Relaxed crystal structures

NaCuIn4 (Cmcm), relaxed in r2SCAN:
{"group": "Cmcm", "cell": {"a": 4.433, "b": 16.449, "c": 7.578}, "sites": [["Na", "4c", 0, 0.3726, 0.25], ["Cu", "4c", 0, 0.7275, 0.25], ["In", "4a", 0, 0, 0], ["In", "4c", 0, 0.5661, 0.25], ["In", "8f", 0, 0.1857, 0.0494]]}

LaCoIn4 (Cmcm), relaxed in r2SCAN:
{"group": "Cmcm", "cell": {"a": 4.473, "b": 17.069, "c": 7.257}, "sites": [["La", "4c", 0, 0.3797, 0.25], ["Co", "4c", 0, 0.7271, 0.25], ["In", "4a", 0, 0, 0], ["In", "4c", 0, 0.5773, 0.25], ["In", "8f", 0, 0.1897, 0.0501]]}
